Relaxed structures: TiN(001) on W2C(101) (ζ-Fe2N structure)

The metal film is strained to fit the substrate, and the learned potential PET-MAD placed it. DFT then relaxed the substrate's upper half and the film's two nearest planes, with the rest of the film rigid.

The substrate's slab alone (24 C and 48 W atoms), relaxed in r2SCAN+rVV10:
72
Lattice="0 6.0644 0 -14.0252 0 0 0 0 28.5924" pbc="T T F"
C -11.891 3.778 5.5
C -4.879 3.778 5.5
C -8.389 2.243 5.685
C -1.377 2.243 5.685
W -13.385 2.267 5.741
W -6.372 2.267 5.741
C -8.369 5.298 5.712
C -1.356 5.298 5.712
W -13.352 5.299 5.763
W -6.339 5.299 5.763
W -10.374 2.391 6.168
W -3.362 2.391 6.168
W -10.357 5.159 6.175
W -3.344 5.159 6.175
W -8.21 0.743 7.227
W -1.197 0.743 7.227
W -8.213 3.766 7.194
W -1.201 3.766 7.194
C -10.305 0.749 7.456
C -3.292 0.749 7.456
W -12.389 0.762 7.699
W -5.376 0.762 7.699
W -12.371 3.75 7.8
W -5.358 3.75 7.8
W -10.127 2.262 8.934
W -3.115 2.262 8.934
W -10.125 5.309 8.939
W -3.112 5.309 8.939
C -8.67 3.768 9.223
C -1.658 3.768 9.223
C -12.187 5.33 9.216
C -5.175 5.33 9.216
W -7.198 2.287 9.523
W -0.185 2.287 9.523
W -7.24 5.319 9.477
W -0.227 5.319 9.477
W -11.998 0.725 10.721
W -4.985 0.725 10.721
W -12.057 3.762 10.669
W -5.045 3.762 10.669
C -7.085 0.752 10.94
C -0.072 0.752 10.94
C -10.606 2.277 11.042
C -3.594 2.277 11.042
W -9.167 0.751 11.243
W -2.155 0.751 11.243
W -9.177 3.802 11.261
W -2.165 3.802 11.261
W -14.02 2.272 12.439
W -7.007 2.272 12.439
W -13.95 5.372 12.475
W -6.937 5.372 12.475
C -12.547 3.796 12.693
C -5.534 3.796 12.693
C -9.011 5.338 12.739
C -1.998 5.338 12.739
W -11.081 5.345 12.958
W -4.069 5.345 12.958
W -11.049 2.352 13.104
W -4.036 2.352 13.104
W -8.779 3.611 13.938
W -1.766 3.611 13.938
W -8.951 0.864 14.107
W -1.939 0.864 14.107
W -12.965 0.707 14.482
C -10.934 0.705 14.535
W -5.953 0.707 14.482
C -3.921 0.705 14.535
W -13.195 3.788 14.582
W -6.182 3.788 14.582
C -7.448 2.168 14.834
C -0.436 2.168 14.834

The strained film alone (40 N and 40 Ti atoms), relaxed in r2SCAN+rVV10:
80
Lattice="0 6.0644 0 -14.0252 0 0 0 0 28.5924" pbc="T T F"
N -11.258 1.915 16.98
N -8.453 1.915 16.98
N -5.648 1.915 16.98
N -2.843 1.915 16.98
N -0.038 1.915 16.98
N -11.258 4.948 16.98
N -8.453 4.948 16.98
N -5.648 4.948 16.98
N -2.843 4.948 16.98
N -0.038 4.948 16.98
Ti -12.661 0.399 17.146
Ti -9.856 0.399 17.146
Ti -7.051 0.399 17.146
Ti -4.246 0.399 17.146
Ti -1.44 0.399 17.146
Ti -12.661 3.432 17.146
Ti -9.856 3.432 17.146
Ti -7.051 3.432 17.146
Ti -4.246 3.432 17.146
Ti -1.44 3.432 17.146
N -12.661 0.4 19.161
N -9.856 0.4 19.161
N -7.051 0.4 19.161
N -4.246 0.4 19.161
N -1.441 0.4 19.161
Ti -11.258 1.916 19.171
Ti -8.453 1.916 19.171
Ti -5.648 1.916 19.171
Ti -2.843 1.916 19.171
Ti -0.038 1.916 19.171
N -12.661 3.432 19.161
N -9.856 3.432 19.161
N -7.051 3.432 19.161
N -4.246 3.432 19.161
N -1.441 3.432 19.161
Ti -11.258 4.948 19.171
Ti -8.453 4.948 19.171
Ti -5.648 4.948 19.171
Ti -2.843 4.948 19.171
Ti -0.038 4.948 19.171
Ti -12.661 0.399 21.308
Ti -9.856 0.399 21.308
Ti -7.051 0.399 21.308
Ti -4.246 0.399 21.308
Ti -1.441 0.399 21.308
N -11.259 1.915 21.308
N -8.454 1.915 21.308
N -5.648 1.915 21.308
N -2.843 1.915 21.308
N -0.038 1.915 21.308
Ti -12.661 3.432 21.308
Ti -9.856 3.432 21.308
Ti -7.051 3.432 21.308
Ti -4.246 3.432 21.308
Ti -1.441 3.432 21.308
N -11.259 4.948 21.308
N -8.454 4.948 21.308
N -5.648 4.948 21.308
N -2.843 4.948 21.308
N -0.038 4.948 21.308
N -12.661 0.399 23.42
N -9.856 0.399 23.42
N -7.051 0.399 23.42
N -4.246 0.399 23.42
N -1.441 0.399 23.42
Ti -11.259 1.915 23.42
Ti -8.453 1.915 23.42
Ti -5.648 1.915 23.42
Ti -2.843 1.915 23.42
Ti -0.038 1.915 23.42
N -12.661 3.432 23.42
N -9.856 3.432 23.42
N -7.051 3.432 23.42
N -4.246 3.432 23.42
N -1.441 3.432 23.42
Ti -11.259 4.948 23.42
Ti -8.453 4.948 23.42
Ti -5.648 4.948 23.42
Ti -2.843 4.948 23.42
Ti -0.038 4.948 23.42
